Relaxed point defects in Sr3Ba3InScIr2O12 (R32)

Each is one defect in a periodic cell, named by the atoms that it adds and removes. Nearby atoms may have rearranged, and its site needn't be the most stable one. Unless it was free, the lattice is the bulk crystal's, which may come from another functional.

Sr in place of one O atom (Ba9In3Ir6O35Sc3Sr10, charge -2), relaxed in r2SCAN:
66
Lattice="4.9684 -8.6056 0 -4.9684 -8.6056 0 0 0 -11.4535" pbc="T T T"
Sr 3.134 -5.481 -11.437
O 0.641 -13.035 -11.086
O -1.534 -11.464 -10.9
O 1.055 -10.373 -10.916
Sr -1.033 -9.05 -10.622
Ir -0.014 -5.721 -10.527
O 4.081 -9.874 -9.986
O -0.685 -15.647 -9.797
Ba 1.963 -8.295 -9.589
Ba -3.129 -6.134 -9.612
Sc 0.055 -11.701 -9.495
O -3.161 -8.929 -9.543
Ba 1.27 -2.891 -9.51
O 1.579 -5.617 -9.159
O -0.955 -4.417 -9.154
O -0.629 -7.165 -9.094
Ir -0.008 -0.018 -8.529
O 0.528 -10.093 -8.214
O -1.57 -11.878 -8.111
O 1 -12.864 -8.048
Sr -1.329 -14.399 -7.607
Sr 3.135 -11.191 -7.642
Sr -1.955 -8.736 -7.577
In -0.007 -5.69 -7.616
O 3.314 -8.398 -7.293
O 0.503 -1.486 -7.173
O -4.097 -7.373 -7.134
Ir -0.031 -11.531 -6.809
O -1.006 -6.982 -6.103
O 1.553 -5.896 -6.075
O -0.691 -4.255 -6.09
O -1.158 -10.074 -5.86
Ba 1.198 -8.643 -5.849
Ba 1.786 -13.969 -5.712
Sc 4.822 -8.624 -5.684
Ba 1.818 -3.204 -5.74
O 1.673 -11.296 -5.553
O -0.695 -12.995 -5.408
Ir -0.057 -5.735 -4.707
O 3.207 -8.875 -4.433
Sr -1.937 -8.458 -4.366
O 0.551 -15.734 -4.331
O -4.003 -9.837 -4.31
In -0.101 -11.254 -3.836
Sr 3.104 -6.053 -3.835
Sr -1.401 -2.727 -3.837
O 0.609 -7.145 -3.364
O 0.87 -4.42 -3.393
O -1.604 -5.728 -3.313
Ir -4.836 -8.553 -2.908
O -1.114 -12.816 -2.12
O 1.701 -11.613 -2.135
Ba 1.048 -14.127 -2.017
Ba -3.13 -11.116 -1.889
Ba 1.815 -8.926 -1.94
Sc 0.073 -5.623 -1.917
O 3.913 -7.228 -1.66
Sr -1.952 -7.717 -1.622
O -0.634 -1.508 -1.633
O -0.881 -9.662 -1.502
Ir -0.019 -11.48 -0.821
O -1.559 -5.673 -0.477
O 0.848 -7.002 -0.447
O 0.706 -4.301 -0.395
In -4.731 -8.488 -0.097
Sr -1.761 -3.094 -0.05

Sr in place of one O atom (Ba9In3Ir6O35Sc3Sr10, charge -4), loosely relaxed in r2SCAN:
66
Lattice="4.9684 -8.6056 0 -4.9684 -8.6056 0 0 0 -11.4535" pbc="T T T"
O 0.618 -13.059 -11.092
O -1.547 -11.489 -10.904
O 1.046 -10.381 -10.917
Sr -1.081 -9.084 -10.608
Ir -0.03 -5.704 -10.598
O 4.126 -9.827 -10.042
O -0.614 -15.675 -9.814
Ba 1.97 -8.308 -9.604
Ba -3.088 -6.109 -9.604
Sc 0.045 -11.719 -9.495
O -3.164 -8.969 -9.488
O 1.764 -5.691 -9.493
O -1.158 -4.25 -9.512
Ba 1.24 -2.96 -9.496
O -0.619 -7.177 -9.182
Ir -0.008 -0.031 -8.518
O 0.391 -10.053 -8.258
O -1.572 -11.967 -8.133
O 1.027 -12.84 -8.036
Sr -1.382 -14.424 -7.601
Sr 3.198 -11.285 -7.596
Sr -1.894 -8.637 -7.575
In 0.081 -5.536 -7.647
O 3.292 -8.407 -7.306
O -4.114 -7.378 -7.114
O 0.458 -1.499 -7.149
Ir -0.064 -11.521 -6.829
O -1.052 -7.002 -5.991
O -1.231 -10.092 -5.903
Ba 1.178 -8.605 -5.858
O 1.755 -5.998 -5.803
Ba 1.757 -3.269 -5.752
Ba 1.814 -13.949 -5.694
Sc 4.811 -8.626 -5.685
O 1.604 -11.233 -5.56
O -0.84 -4.043 -5.613
O -0.658 -12.972 -5.399
Ir -0.037 -5.748 -4.644
O 3.194 -8.825 -4.423
Sr -1.96 -8.514 -4.361
O 0.593 -15.747 -4.326
O -4.034 -9.855 -4.306
In -0.131 -11.245 -3.868
Sr 3.147 -6.058 -3.814
Sr -1.457 -2.646 -3.805
O 0.549 -7.252 -3.352
O -1.617 -5.703 -3.296
O 0.995 -4.501 -3.347
Ir -4.817 -8.556 -2.894
O 1.653 -11.601 -2.158
O -1.087 -12.805 -2.141
Ba 1.07 -14.133 -2.009
Ba -3.123 -11.126 -1.898
Ba 1.821 -8.922 -1.926
Sc 0.079 -5.639 -1.928
Sr -1.899 -7.715 -1.648
O 3.959 -7.25 -1.624
O -0.609 -1.49 -1.624
O -0.87 -9.674 -1.489
Ir -0.026 -11.489 -0.822
O 0.879 -7.015 -0.47
O -1.606 -5.669 -0.51
O 0.672 -4.276 -0.452
In -4.66 -8.493 -0.067
Sr -1.767 -3.07 -0.081
Sr -1.789 -14.105 -0.005

Sr in place of one O atom (Ba9In3Ir6O35Sc3Sr10, charge +1, atomic moments summing to 0.8 μB), loosely relaxed in r2SCAN:
66
Lattice="4.9684 -8.6056 0 -4.9684 -8.6056 0 0 0 -11.4535" pbc="T T T"
Sr -1.793 -14.045 -11.407
O 0.584 -12.958 -11.089
O -1.534 -11.372 -10.969
O 1.023 -10.351 -10.964
Sr -0.994 -8.996 -10.55
Ir -0.053 -5.77 -10.526
O 4.135 -9.863 -10
O -0.595 -15.722 -9.894
O -3.194 -8.84 -9.606
Ba 1.992 -8.295 -9.58
Ba -3.121 -6.076 -9.556
Sc 0.034 -11.64 -9.508
Ba 1.282 -2.901 -9.529
O 1.584 -5.657 -9.186
O -0.915 -4.397 -9.157
O -0.676 -7.168 -9.051
Ir -4.949 -8.618 -8.52
O 0.459 -10.022 -8.194
O -1.575 -11.798 -8.089
O 0.965 -12.77 -8.044
Sr -1.341 -14.375 -7.612
Sr 3.156 -11.186 -7.617
In -0.01 -5.707 -7.611
Sr -1.918 -8.906 -7.529
O 3.34 -8.433 -7.264
O -4.077 -7.367 -7.115
O 0.566 -1.454 -7.148
Ir -0.042 -11.481 -6.762
O -0.996 -7.031 -6.103
O 1.555 -5.866 -6.075
O -0.731 -4.265 -6.078
Ba 1.237 -8.586 -5.796
Ba 1.783 -13.962 -5.706
Sc 4.833 -8.605 -5.701
Ba 1.779 -3.217 -5.713
O -0.678 -12.921 -5.36
O 1.545 -11.247 -5.381
O -1.021 -10.176 -5.445
Ir -0.062 -5.753 -4.704
Sr -2.076 -8.34 -4.353
O 0.553 -15.746 -4.267
O 3.294 -8.797 -4.337
O -4.068 -9.835 -4.244
In -0.064 -11.402 -3.854
Sr 3.108 -6.066 -3.844
Sr -1.364 -2.724 -3.84
O 0.826 -4.397 -3.399
O 0.664 -7.121 -3.347
O -1.605 -5.822 -3.303
Ir -4.905 -8.55 -2.821
O 1.533 -11.583 -2.355
O -1.033 -12.683 -2.333
O -0.741 -9.922 -2.287
Ba 1.103 -14.18 -1.991
Ba -3.186 -11.134 -1.882
Ba 1.87 -8.915 -1.91
Sc 0.067 -5.612 -1.927
Sr -1.684 -7.8 -1.642
O 3.889 -7.164 -1.597
O -0.706 -1.552 -1.608
Ir -0.029 -11.455 -0.924
O 0.569 -7.189 -0.454
O -1.601 -5.677 -0.483
O 0.755 -4.388 -0.395
In -4.744 -8.537 -0.067
Sr -1.792 -3.105 -0.011

Sr in place of one O atom (Ba9In3Ir6O35Sc3Sr10, charge +3, atomic moments summing to 0.8 μB), loosely relaxed in r2SCAN:
66
Lattice="4.9684 -8.6056 0 -4.9684 -8.6056 0 0 0 -11.4535" pbc="T T T"
Sr 3.126 -11.792 -11.405
Sr 3.11 -5.398 -11.416
In 4.415 -8.601 -11.331
O 0.637 -12.921 -11.105
O -1.518 -11.228 -10.969
O 1.12 -10.315 -10.95
Sr -0.597 -8.744 -10.929
Ir -0.039 -5.795 -10.547
O -3.559 -8.716 -10.363
O -0.776 -15.675 -9.83
O 3.895 -9.944 -9.792
Ba -3.161 -6.084 -9.567
Ba 1.28 -2.827 -9.569
Sc 0.034 -11.552 -9.509
Ba 1.889 -8.193 -9.256
O 1.537 -5.494 -9.207
O -1.001 -4.442 -9.231
O -0.672 -7.205 -9.081
Ir -4.939 -8.595 -8.576
O 0.912 -12.769 -8.056
O -1.559 -11.686 -8.086
O 0.582 -10.051 -8.091
Sr -1.31 -14.264 -7.606
Sr 3.133 -11.217 -7.64
Sr -1.827 -8.92 -7.57
In -0.038 -5.674 -7.638
O 0.701 -1.416 -7.253
O 3.516 -8.451 -7.188
O -3.981 -7.356 -7.238
Ir -0.016 -11.48 -6.723
O -0.947 -7.044 -6.131
O 1.594 -5.903 -6.14
O -0.683 -4.243 -6.095
Ba 1.82 -14.009 -5.764
Ba 1.333 -8.606 -5.758
Ba 1.814 -3.186 -5.753
Sc -4.923 -8.608 -5.726
O -0.943 -10.149 -5.374
O -0.673 -12.928 -5.325
O 1.571 -11.289 -5.343
Ir -0.006 -5.748 -4.753
O 0.63 -15.761 -4.271
O 3.424 -8.81 -4.305
O -4.027 -9.865 -4.244
Sr -1.77 -8.253 -4.109
Sr 3.115 -6.017 -3.883
Sr -1.329 -2.851 -3.886
In -0.063 -11.399 -3.835
O 0.642 -7.194 -3.443
O -1.557 -5.612 -3.379
O 0.92 -4.529 -3.39
Ir -4.915 -8.571 -2.883
O -1.003 -12.648 -2.296
O 1.544 -11.524 -2.349
Ba 1.211 -14.074 -2.072
O -0.87 -9.774 -2.076
Ba -3.225 -11.312 -1.958
Ba 1.821 -8.909 -2.01
Sc -0.007 -5.832 -1.929
O 4.142 -7.237 -1.505
O -0.626 -1.416 -1.478
Sr -2.725 -8.292 -1.101
Ir -0.011 -11.395 -0.892
O -1.584 -6.289 -0.496
O 0.525 -4.374 -0.466
O 1.029 -7.035 -0.378

Sr in place of one O atom (Ba9In3Ir6O35Sc3Sr10, charge -1, atomic moments summing to 0.8 μB), relaxed in r2SCAN:
66
Lattice="4.9684 -8.6056 0 -4.9684 -8.6056 0 0 0 -11.4535" pbc="T T T"
Sr 3.121 -5.475 -11.433
O 0.631 -13.038 -11.079
O -1.537 -11.455 -10.888
O 1.056 -10.375 -10.912
Sr -1.009 -9.044 -10.645
Ir -0.016 -5.722 -10.528
O 4.115 -9.851 -10.023
O -0.628 -15.716 -9.888
O -3.234 -8.861 -9.692
Ba 1.963 -8.3 -9.573
Ba -3.112 -6.096 -9.599
Sc 0.055 -11.691 -9.486
Ba 1.273 -2.902 -9.503
O 1.594 -5.629 -9.169
O -0.633 -7.166 -9.105
O -0.94 -4.41 -9.149
Ir 0.001 -0.016 -8.543
O 0.53 -10.078 -8.206
O -1.568 -11.855 -8.103
O 0.997 -12.858 -8.037
Sr -1.326 -14.39 -7.601
Sr 3.141 -11.2 -7.625
Sr -1.959 -8.763 -7.643
In 0.002 -5.702 -7.618
O 3.343 -8.42 -7.27
O 0.536 -1.466 -7.173
O -4.085 -7.374 -7.137
Ir -0.027 -11.517 -6.803
O -1.003 -6.997 -6.123
O 1.56 -5.908 -6.076
O -0.683 -4.26 -6.094
O -1.159 -10.049 -5.883
Ba 1.219 -8.641 -5.808
Ba 1.789 -13.97 -5.702
Sc 4.849 -8.619 -5.695
Ba 1.821 -3.205 -5.733
O 1.683 -11.286 -5.539
O -0.692 -13 -5.415
Ir -0.058 -5.741 -4.713
O 3.29 -8.818 -4.364
Sr -1.958 -8.467 -4.412
O 0.572 -15.755 -4.279
O -4.034 -9.842 -4.263
In -0.108 -11.259 -3.836
Sr 3.099 -6.043 -3.828
Sr -1.402 -2.755 -3.825
O 0.57 -7.158 -3.355
O 0.882 -4.43 -3.404
O -1.6 -5.688 -3.314
Ir -4.883 -8.563 -2.84
O -1.121 -12.82 -2.108
O 1.675 -11.621 -2.144
Ba 1.045 -14.12 -2.013
Ba -3.126 -11.127 -1.889
Ba 1.786 -8.937 -1.931
Sc 0.08 -5.605 -1.919
Sr -1.874 -7.687 -1.667
O 3.871 -7.23 -1.625
O -0.685 -1.53 -1.615
O -0.891 -9.671 -1.5
Ir -0.027 -11.484 -0.814
O 0.807 -7.019 -0.451
O -1.569 -5.681 -0.468
O 0.705 -4.299 -0.396
In -4.787 -8.516 -0.099
Sr -1.78 -3.111 -0.044

Sr in place of one Ir atom (Ba9In3Ir5O36Sc3Sr10, charge -1), loosely relaxed in r2SCAN:
66
Lattice="4.9684 -8.6056 0 -4.9684 -8.6056 0 0 0 -11.4535" pbc="T T T"
In 4.964 -8.605 -11.278
O 0.688 -12.865 -11.067
O -1.549 -11.374 -11.066
O 0.858 -10.182 -11.065
Ir -0.001 -5.737 -10.617
O -0.718 -15.578 -9.906
O 3.914 -10.043 -9.909
O -3.203 -8.801 -9.908
Ba 1.847 -8.252 -9.68
Ba -3.111 -6.082 -9.685
Ba 1.258 -2.874 -9.688
Sc -0.001 -11.474 -9.613
O -0.608 -7.212 -9.259
O 1.576 -5.524 -9.254
O -0.974 -4.477 -9.254
Sr 4.964 -8.605 -8.24
O 0.793 -12.864 -8.136
O -1.602 -11.467 -8.136
O 0.807 -10.093 -8.139
Sr -1.49 -14.043 -7.728
Sr 2.967 -11.482 -7.727
Sr -1.481 -8.899 -7.728
In -0.001 -5.738 -7.699
Ir 0 -11.473 -6.777
O -3.347 -8.125 -6.557
O 3.74 -7.437 -6.55
O -0.403 -1.642 -6.547
O -0.731 -7.11 -6.162
O 1.554 -5.682 -6.161
O -0.824 -4.416 -6.159
Ba 1.509 -8.589 -5.781
Ba -3.227 -5.617 -5.772
Ba 1.711 -3.006 -5.78
Sc 0 -17.208 -5.39
O -0.723 -12.876 -5.424
O 1.574 -11.396 -5.422
O -0.857 -10.144 -5.425
Ir 0 -5.736 -4.796
Sr 3.165 -6.037 -4.055
O 0.55 -15.678 -4.02
O -3.915 -9.845 -4.023
O 3.367 -8.893 -4.021
Sr -1.837 -8.326 -4.045
Sr -1.325 -2.847 -4.046
In -0.004 -11.474 -3.87
O 0.796 -7.104 -3.451
O -1.583 -5.741 -3.452
O 0.783 -4.363 -3.45
Ir 4.968 -8.604 -2.704
O -0.942 -12.799 -2.356
O 1.616 -11.625 -2.357
O -0.679 -9.995 -2.356
Sc -0.001 -5.738 -2.017
Ba 1.292 -14.346 -1.923
Ba -3.136 -11.152 -1.92
Ba 1.839 -8.922 -1.922
O -3.39 -8.404 -1.377
O 4.001 -7.335 -1.382
O -0.62 -1.472 -1.386
Ir -0.001 -11.474 -0.981
O 0.924 -6.987 -0.501
O -1.545 -5.914 -0.503
O 0.621 -4.311 -0.5
Sr -1.817 -14.051 -0.089
Sr 3.142 -11.761 -0.094
Sr -1.327 -8.611 -0.089

Sr in place of one In atom (Ba9In2Ir6O36Sc3Sr10, charge -1), loosely relaxed in r2SCAN:
66
Lattice="4.9684 -8.6056 0 -4.9684 -8.6056 0 0 0 -11.4535" pbc="T T T"
Sr -1.818 -14.052 -11.45
O 0.643 -12.906 -11.026
O -1.554 -11.313 -11.026
O 0.924 -10.21 -11.023
Ir 0.003 -5.739 -10.526
O -0.722 -15.596 -9.756
O 3.932 -10.045 -9.756
O -3.205 -8.789 -9.759
Sc 0.002 -11.476 -9.556
Ba 1.849 -8.285 -9.531
Ba -3.134 -6.069 -9.535
Ba 1.293 -2.861 -9.537
O -0.636 -7.214 -9.153
O 1.594 -5.553 -9.147
O -0.955 -4.449 -9.15
Ir 0.003 -0.004 -8.526
O 0.934 -12.731 -8.077
O -1.55 -11.654 -8.076
O 0.627 -10.04 -8.076
Sr -1.32 -14.339 -7.637
Sr 3.145 -11.186 -7.631
Sr -1.814 -8.902 -7.642
In -0.002 -5.739 -7.627
O 3.405 -8.439 -7.191
O -4.039 -7.334 -7.189
O 0.642 -1.443 -7.19
Ir 0.003 -11.474 -6.726
O -0.95 -7.045 -6.103
O 1.607 -5.911 -6.104
O -0.653 -4.261 -6.099
Ba 1.29 -8.606 -5.73
Ba -3.126 -5.413 -5.725
Ba 1.843 -3.196 -5.726
Sc 0.002 -0.002 -5.727
O -0.653 -12.954 -5.356
O -0.95 -10.168 -5.353
O 1.607 -11.303 -5.349
Ir 0.003 -5.74 -4.728
O 0.641 -15.771 -4.264
O -4.038 -9.88 -4.264
O 3.405 -8.775 -4.264
In -0.002 -11.476 -3.828
Sr -1.814 -8.312 -3.814
Sr 3.145 -6.027 -3.823
Sr -1.32 -2.878 -3.816
O 0.627 -7.174 -3.378
O -1.55 -5.561 -3.378
O 0.933 -4.484 -3.377
Ir -4.966 -8.605 -2.927
O -0.956 -12.763 -2.305
O 1.595 -11.661 -2.307
O -0.635 -10.001 -2.302
Ba 1.291 -14.351 -1.921
Ba -3.135 -11.147 -1.918
Ba 1.852 -8.929 -1.919
Sc 0.002 -5.739 -1.897
O -3.204 -8.425 -1.697
O 3.932 -7.168 -1.699
O -0.721 -1.619 -1.699
Ir 0.004 -11.477 -0.928
O 0.922 -7.007 -0.429
O -1.554 -5.904 -0.429
O 0.643 -4.309 -0.428
Sr -1.32 -8.608 0.001
Sr -1.819 -3.161 -0.005
Sr 0 -0.001 -0.002

Sc in place of one O atom (Ba9In3Ir6O35Sc4Sr9, charge +1), loosely relaxed in r2SCAN:
66
Lattice="4.9684 -8.6056 0 -4.9684 -8.6056 0 0 0 -11.4535" pbc="T T T"
Sr 3.159 -11.613 -11.435
In -4.774 -8.583 -11.395
Sr 3.155 -5.493 -11.446
O 0.73 -12.859 -11.17
O -1.552 -11.425 -10.945
O 0.962 -10.25 -10.949
Sr -1.069 -8.867 -10.741
Ir -0.076 -5.828 -10.565
O -0.643 -15.694 -9.864
O 4.07 -9.908 -9.921
Ba -3.13 -6.122 -9.562
Sc 0.027 -11.589 -9.518
O -3.136 -8.868 -9.48
Ba 1.944 -8.275 -9.526
Ba 1.273 -2.881 -9.517
O 1.534 -5.529 -9.281
O -1.027 -4.467 -9.205
O -0.577 -7.228 -9.05
Ir -4.952 -8.614 -8.479
O 0.893 -12.808 -8.079
O -1.571 -11.725 -8.06
O 0.585 -10.091 -8.132
In -0.009 -5.683 -7.654
Sr -1.32 -14.361 -7.628
Sr 3.155 -11.172 -7.629
Sr -1.843 -8.94 -7.513
O 3.356 -8.377 -7.248
O -4.08 -7.353 -7.128
O 0.546 -1.457 -7.118
Ir -0.011 -11.513 -6.744
O -0.978 -7.003 -6.159
O 1.574 -5.876 -6.126
O -0.668 -4.228 -6.097
Ba 1.837 -13.987 -5.777
Ba 1.288 -8.596 -5.833
Sc 4.886 -8.594 -5.656
Ba 1.812 -3.198 -5.689
O -0.667 -12.979 -5.364
O 1.598 -11.312 -5.387
O -0.925 -10.203 -5.349
Ir -0.034 -5.74 -4.749
O 3.3 -8.815 -4.373
O 0.647 -15.709 -4.275
Sr -1.836 -8.245 -4.255
O -3.944 -9.797 -4.221
In -0.008 -11.486 -3.899
Sr 3.112 -6.083 -3.875
Sr -1.34 -2.702 -3.846
O 0.591 -7.221 -3.455
O -1.598 -5.644 -3.371
O 0.915 -4.547 -3.377
Ir -4.691 -8.473 -2.805
O -1.025 -12.582 -2.361
O 1.496 -11.414 -2.361
Ba 1.159 -14.053 -2.036
Ba -3.274 -11.262 -1.868
Ba 1.89 -8.827 -1.919
Sc -0.022 -5.835 -1.948
O -1.1 -9.585 -1.812
Sc -2.456 -8.098 -1.572
O 4.053 -7.118 -1.649
O -0.664 -1.429 -1.618
Ir -0.071 -11.357 -0.894
O -1.617 -6.509 -0.534
O 0.348 -4.357 -0.483
O 1.043 -6.952 -0.416

Sc in place of one O atom (Ba9In3Ir6O35Sc4Sr9, charge +3), loosely relaxed in r2SCAN:
66
Lattice="4.9684 -8.6056 0 -4.9684 -8.6056 0 0 0 -11.4535" pbc="T T T"
Sr -1.831 -14.032 -11.45
Sr -1.293 -8.569 -11.309
O 0.509 -12.936 -10.977
O -1.609 -11.24 -10.986
O 1.016 -10.304 -10.889
Ir -0.001 -5.663 -10.502
O 4.063 -9.883 -10.006
O -0.674 -15.783 -9.893
O -3.399 -8.724 -9.837
Sc -0.141 -11.464 -9.555
Ba -3.156 -6.048 -9.578
Ba 1.822 -8.17 -9.535
Ba 1.284 -2.842 -9.479
O -0.658 -7.134 -9.134
O 1.618 -5.517 -9.119
O -0.972 -4.384 -9.147
Ir -0.013 -0.05 -8.54
Sr 2.676 -11.125 -8.415
O 0.842 -12.704 -8.076
O 0.502 -9.954 -8.11
O -1.567 -11.623 -7.911
Sr -1.289 -14.206 -7.658
Sr -1.779 -8.831 -7.626
In 0.034 -5.686 -7.617
O -4.014 -7.285 -7.267
O 0.728 -1.437 -7.142
O 3.444 -8.866 -7.002
Ir 0.061 -11.383 -6.689
O -0.896 -6.96 -6.091
O 1.676 -5.826 -6.065
O -0.562 -4.138 -6.067
Sc -0.991 -2.176 -6.028
Sc 0.137 -16.963 -5.772
Ba -3.069 -5.341 -5.732
Ba -2.944 -11.787 -5.587
Ba 1.279 -8.51 -5.63
O 1.966 -11.165 -5.515
O -0.491 -12.849 -5.269
O -0.854 -10.08 -5.244
Ir 0.053 -5.693 -4.686
O 0.083 -1.497 -4.531
O 0.397 -15.666 -4.289
In 0.015 -11.425 -3.737
Sr 3.135 -5.897 -3.701
Sr -1.686 -8.206 -3.594
O 0.68 -7.132 -3.361
O -1.527 -5.646 -3.341
O 0.93 -4.444 -3.293
Sr -1.328 -3.162 -3.307
Ir 4.58 -8.629 -3.108
O -0.995 -12.709 -2.221
O 1.544 -11.68 -2.213
O -0.626 -9.977 -2.233
Ba 1.258 -14.423 -1.874
Ba -3.141 -11.042 -1.832
Ba 1.786 -8.904 -1.772
Sc 0.049 -5.733 -1.816
O 4.01 -7.28 -1.598
O -0.76 -1.459 -1.605
O -3.151 -8.401 -1.34
Ir -0.023 -11.464 -0.849
O 0.932 -6.959 -0.361
O -1.54 -5.788 -0.412
O 0.629 -4.236 -0.413
In -4.904 -8.575 -0.096
Sr -1.813 -3.186 -0.049

Sc in place of one O atom (Ba9In3Ir6O35Sc4Sr9, charge -1), loosely relaxed in r2SCAN:
66
Lattice="4.9684 -8.6056 0 -4.9684 -8.6056 0 0 0 -11.4535" pbc="T T T"
Sr 3.121 -5.492 -11.447
O -1.507 -11.388 -11.109
O 1.026 -10.326 -11.101
O 0.665 -13.011 -10.967
Sr -1.042 -8.883 -10.95
Ir 0 -5.806 -10.523
O 4.101 -9.911 -9.962
O -0.67 -15.68 -9.792
Sc 0.057 -11.635 -9.586
Ba 1.964 -8.338 -9.588
Ba 1.308 -2.896 -9.579
O -3.103 -8.941 -9.537
Ba -3.102 -6.172 -9.539
O 1.588 -5.577 -9.179
O -0.962 -4.468 -9.168
O -0.552 -7.255 -9.081
Ir -4.93 -8.647 -8.512
O 0.67 -10.153 -8.175
O -1.538 -11.761 -8.13
O 0.93 -12.846 -8.046
Sr -1.309 -14.372 -7.659
Sr 3.146 -11.215 -7.639
Sr -1.802 -8.946 -7.597
In -0.016 -5.714 -7.625
O 3.369 -8.365 -7.28
O 0.541 -1.522 -7.17
O -4.017 -7.416 -7.135
Ir -0.009 -11.53 -6.754
O -0.965 -7.037 -6.153
O 1.533 -5.842 -6.059
O -0.749 -4.281 -6.068
Ba 1.281 -8.616 -5.849
Ba 1.78 -14.004 -5.719
Sc 4.865 -8.631 -5.688
Ba 1.79 -3.202 -5.713
O -0.985 -10.168 -5.538
O 1.542 -11.313 -5.359
O -0.69 -12.877 -5.288
Ir -0.084 -5.784 -4.706
O 3.273 -8.989 -4.449
O 0.454 -15.68 -4.345
O -3.951 -9.791 -4.266
Sr -1.894 -8.377 -4.302
In -0.056 -11.301 -3.773
Sr 3.082 -6.052 -3.849
Sr -1.311 -2.752 -3.83
O 0.775 -7.149 -3.446
O 0.74 -4.457 -3.354
O -1.665 -6.032 -3.238
Ir -4.82 -8.481 -2.876
O -1.191 -12.862 -2.231
O 1.873 -11.681 -2.197
Ba 0.948 -14.03 -1.996
Ba 1.865 -8.922 -1.956
Ba -3.149 -11.119 -1.894
O -1.354 -8.969 -1.9
Sc 0.031 -5.833 -1.908
Sc -2.508 -7.581 -1.698
O 3.914 -7.207 -1.651
O -0.589 -1.428 -1.579
Ir 0.043 -11.521 -1.063
O 0.545 -4.361 -0.451
O 1.007 -7.019 -0.398
O -1.565 -6.189 -0.443
In -4.748 -8.487 -0.016
Sr -1.744 -3.1 -0.035

Sc in place of one O atom (Ba9In3Ir6O35Sc4Sr9, charge -3), loosely relaxed in r2SCAN:
66
Lattice="4.9684 -8.6056 0 -4.9684 -8.6056 0 0 0 -11.4535" pbc="T T T"
Sr 3.059 -5.488 -11.408
O -1.528 -11.289 -11.06
O 1.077 -10.34 -10.989
Sr -1.042 -8.851 -11.005
O 0.287 -13.397 -10.59
Ir -0.001 -5.792 -10.527
O 4.109 -9.952 -9.926
O -0.681 -15.813 -9.769
Sc 0.04 -11.696 -9.62
O -3.158 -8.968 -9.585
Ba 1.957 -8.366 -9.553
Ba 1.326 -2.902 -9.539
Ba -3.089 -6.207 -9.433
O 1.603 -5.598 -9.187
O -0.939 -4.468 -9.174
O -0.533 -7.246 -9.107
Ir 0.022 -0.097 -8.479
O 0.664 -10.133 -8.168
O -1.533 -11.829 -8.144
O 1.075 -12.837 -7.987
Sr -1.245 -14.36 -7.684
Sr -1.785 -8.89 -7.688
Sr 3.123 -11.247 -7.634
In 0.018 -5.714 -7.622
O 3.365 -8.388 -7.246
O -4.026 -7.434 -7.117
O 0.539 -1.559 -7.115
Ir 0.01 -11.539 -6.803
O -0.948 -7.03 -6.155
O 1.545 -5.852 -6.051
O -0.721 -4.302 -6.086
O -1.146 -10.108 -5.833
Ba 1.263 -8.66 -5.815
Sc 4.866 -8.637 -5.665
Ba 1.832 -3.207 -5.674
Ba 1.786 -13.995 -5.629
O 1.696 -11.328 -5.531
O -0.695 -12.981 -5.424
Ir -0.07 -5.769 -4.705
O 3.271 -8.968 -4.421
O 0.46 -15.687 -4.336
Sr -1.835 -8.477 -4.325
O -3.966 -9.779 -4.22
Sr -1.345 -2.729 -3.854
In -0.041 -11.192 -3.825
Sr 3.176 -5.993 -3.839
O 0.826 -7.077 -3.414
O 0.695 -4.404 -3.344
O -1.665 -6.018 -3.243
Ir -4.824 -8.439 -2.842
O -1.149 -12.71 -2.283
O 1.861 -11.597 -2.183
Ba 1.823 -8.917 -1.979
Ba -3.104 -11.059 -1.887
O -1.397 -8.893 -1.91
Sc 0.029 -5.803 -1.911
Sc -2.546 -7.469 -1.824
Ba 0.93 -13.888 -1.633
O 3.897 -7.147 -1.637
O -0.584 -1.383 -1.528
Ir 0.037 -11.371 -0.975
O -1.58 -6.078 -0.453
O 0.959 -7.039 -0.4
O 0.581 -4.341 -0.444
In -4.705 -8.435 -0.001
Sr -1.676 -3.018 -0.046

Sc in place of one O atom (Ba9In3Ir6O35Sc4Sr9, charge +2, atomic moments summing to 0.5 μB), loosely relaxed in r2SCAN:
66
Lattice="4.9684 -8.6056 0 -4.9684 -8.6056 0 0 0 -11.4535" pbc="T T T"
Sr 3.13 -5.426 -11.448
Sr -1.297 -8.577 -11.307
O 0.504 -12.937 -10.976
O -1.612 -11.24 -10.986
O 1.003 -10.301 -10.891
Ir -0.002 -5.667 -10.505
O 4.052 -9.897 -10.018
O -0.685 -15.773 -9.909
O -3.404 -8.726 -9.852
Ba -3.161 -6.057 -9.584
Sc -0.143 -11.462 -9.543
Ba 1.821 -8.175 -9.528
Ba 1.285 -2.84 -9.483
O -0.972 -4.387 -9.155
O -0.657 -7.132 -9.129
O 1.622 -5.519 -9.125
Ir -0.026 -0.047 -8.551
Sr 2.688 -11.133 -8.399
O 0.84 -12.714 -8.091
O 0.508 -9.954 -8.105
O -1.568 -11.622 -7.908
Sr -1.28 -14.218 -7.624
Sr -1.813 -8.825 -7.567
In 0.048 -5.666 -7.616
O -4.071 -7.235 -7.302
O 0.687 -1.492 -7.207
O 3.464 -8.869 -7.011
Ir 0.08 -11.393 -6.695
O -0.853 -6.941 -6.107
O 1.687 -5.797 -6.058
O -0.553 -4.135 -6.05
Sc -0.991 -2.143 -6.032
Sc -4.696 -8.36 -5.731
Ba -3.057 -5.361 -5.734
Ba -2.937 -11.714 -5.584
O 1.968 -11.177 -5.565
Ba 1.318 -8.498 -5.626
O -0.479 -12.851 -5.269
O -0.765 -10.101 -5.23
Ir 0.065 -5.682 -4.688
O 0.074 -1.515 -4.49
O 0.369 -15.633 -4.243
In 0.01 -11.439 -3.723
Sr 3.132 -5.895 -3.721
Sr -1.71 -8.219 -3.648
O 0.697 -7.127 -3.366
O -1.526 -5.648 -3.346
O 0.93 -4.438 -3.284
Sr -1.33 -3.164 -3.324
Ir 4.552 -8.627 -3.093
O -1.001 -12.715 -2.216
O 1.542 -11.69 -2.206
O -0.638 -9.983 -2.229
Ba 1.254 -14.439 -1.875
Ba -3.156 -11.03 -1.837
Ba 1.768 -8.905 -1.779
Sc 0.044 -5.74 -1.828
O 3.985 -7.276 -1.575
O -0.78 -1.474 -1.594
O -3.16 -8.402 -1.328
Ir -0.029 -11.467 -0.844
O 0.929 -6.961 -0.362
O -1.542 -5.792 -0.416
O 0.625 -4.24 -0.421
In -4.916 -8.58 -0.095
Sr -1.825 -3.195 -0.052
